Relaxed point defects in Bi2MgS4 (Fd-3m)

Each is one defect in a periodic cell, named by the atoms that it adds and removes. Nearby atoms may have rearranged, and its site needn't be the most stable one. Unless it was free, the lattice is the bulk crystal's, which may come from another functional.

One S vacancy (Bi20Mg10S39), relaxed in r2SCAN+rVV10:
69
Lattice="0 11.3117 0 5.6559 5.6559 -11.3117 -16.9676 -11.3117 5.6559" pbc="T T T"
S 5.62 8.459 -11.296
Mg 1.48 7.268 -9.771
S -0.045 5.622 -8.721
Bi 0.016 2.755 -8.466
S -2.792 2.863 -8.454
S -2.877 8.489 -8.466
S 0.035 11.304 -8.494
Bi 2.894 11.292 -8.49
S 2.823 14.12 -8.486
S 2.947 8.546 -8.397
Mg -1.432 9.902 -7.04
Bi -2.851 2.847 -5.653
Bi -0.037 5.645 -5.654
S 0.051 8.467 -5.653
S -8.525 -0.067 -5.628
Bi -5.708 -0.032 -5.642
S -2.9 0.021 -5.629
S -5.683 2.803 -5.643
S -0.039 2.842 -5.631
S -8.648 5.646 -5.644
S -2.805 5.653 -5.639
S -5.76 8.474 -5.606
Bi -8.619 -2.87 -5.419
Mg -9.873 1.449 -4.199
Mg -4.249 7.091 -4.202
Mg 1.463 12.738 -4.24
S -11.336 -5.643 -2.858
Bi -11.074 -2.889 -2.892
Bi -5.724 2.866 -2.863
S -0.009 5.673 -2.942
Bi -8.595 5.838 -2.854
Bi 0.007 8.536 -2.872
S -11.281 -0.048 -2.807
Bi -2.918 0.04 -2.829
S -2.885 2.838 -2.85
S -8.498 2.922 -2.778
S -5.753 5.699 -2.811
S -2.824 8.534 -2.795
S -0.003 11.307 -2.814
S -5.658 0.064 -2.746
Mg -1.432 4.257 -1.463
Mg -12.734 -7.086 -1.382
Mg -5.918 -0.391 -0.251
S -14.16 -5.653 0.047
Bi -14.064 -2.865 0.012
S -11.273 -2.831 -0.039
S -14.055 -0.021 -0.019
Bi -11.302 -0.02 -0.002
S -3.136 -0.028 -0.017
S -8.407 0.079 0.038
S -5.701 2.802 -0.016
Bi -8.55 2.862 0.016
Bi -5.706 5.626 -0.018
S -8.494 5.711 -0.039
S -2.863 5.66 0.001
Bi -2.859 8.439 0.011
S 0 8.5 -0.03
Bi -0.049 11.251 -0.045
S -5.628 -2.871 0.054
S -11.322 2.794 0.064
Mg -9.898 -4.229 1.477
S -14.174 -2.87 2.831
S -11.322 -0.007 2.821
Bi -8.479 0.05 2.797
S -14.141 -8.476 2.899
Bi -14.159 -5.714 2.857
S -11.351 -5.686 2.917
Bi -11.386 2.77 2.912
Mg -12.78 -1.423 4.244
